Relaxed structures from a DFT study of gaseous CH2Br; name: bromomethyl radical

They can include metastable forms and fragments. An ion may have rearranged or come apart. Learned potentials proposed many of the starting structures.

The neutral form of CH2Br (1 Br, 1 C and 2 H atoms, doublet), relaxed in ωB97X-D3(BJ):
4
pbc="F F F"
C -0.193 0.062 -0.044
H -0.364 0.549 -0.991
H -0.963 -0.127 0.687
Br 1.52 -0.484 0.347

The cation of CH2Br (1 Br, 1 C and 2 H atoms, charge +1, singlet), relaxed in ωB97X-D3(BJ):
4
pbc="F F F"
C -0.151 0.037 -0.059
H -0.27 0.269 -1.117
H -1.005 0.042 0.617
Br 1.425 -0.348 0.558

The anion of CH2Br (1 Br, 1 C and 2 H atoms, charge -1, singlet), relaxed in ωB97X-D3(BJ):
4
pbc="F F F"
C -0.39 -0.295 -0.259
H -0.339 0.652 -0.828
H -0.859 0 0.698
Br 1.587 -0.357 0.388
